Relaxed structures from a DFT study of the gas-phase protolysis Ru(C2H5)Cp(CO)2 + HCOOH → Ru(C2H5)(HCOO)(CO)2 + CpH

They can include metastable forms and fragments. Learned potentials proposed many of the starting structures.

A free molecule (5 C, 6 H, 4 O and 1 Ru atoms, singlet), relaxed in ωB97X-D3(BJ):
16
pbc="F F F"
Ru 0.527 0.195 0.993
C -0.398 0.08 -0.831
H 0.346 0.526 -1.512
H -1.235 0.792 -0.727
C -0.886 -1.258 -1.36
H -0.064 -1.98 -1.484
H -1.641 -1.714 -0.7
H -1.356 -1.128 -2.35
C -0.753 -0.911 1.748
O -1.563 -1.574 2.212
C 1.557 -1.294 0.6
O 2.208 -2.197 0.337
O -0.226 2.189 1.304
C 0.82 2.656 0.765
H 0.952 3.75 0.666
O 1.714 1.868 0.338

The reactants' complex (10 C, 12 H, 4 O and 1 Ru atoms, singlet), relaxed in ωB97X-D3(BJ):
27
pbc="F F F"
Ru 0.265 0.175 0.166
C 2.404 0.126 0.136
H 2.821 1.097 -0.174
H 2.725 -0.021 1.181
C 2.986 -0.971 -0.753
H 2.651 -1.976 -0.451
H 2.699 -0.84 -1.809
H 4.091 -0.972 -0.714
C 0.357 -1.795 1.255
H 1.305 -2.228 1.572
C -0.436 -0.894 2.015
H -0.226 -0.556 3.029
C -1.591 -0.55 1.226
H -2.417 0.092 1.529
C -1.487 -1.225 -0.017
H -2.216 -1.163 -0.823
C -0.268 -1.989 -0.012
H 0.088 -2.639 -0.81
C 0.41 0.74 -1.607
O 0.509 1.057 -2.704
C 0.481 1.904 0.847
O 0.631 2.948 1.295
O -3.88 0.798 -0.818
C -3.563 1.949 -0.979
H -4.256 2.743 -1.32
O -2.346 2.455 -0.774
H -1.738 1.736 -0.487
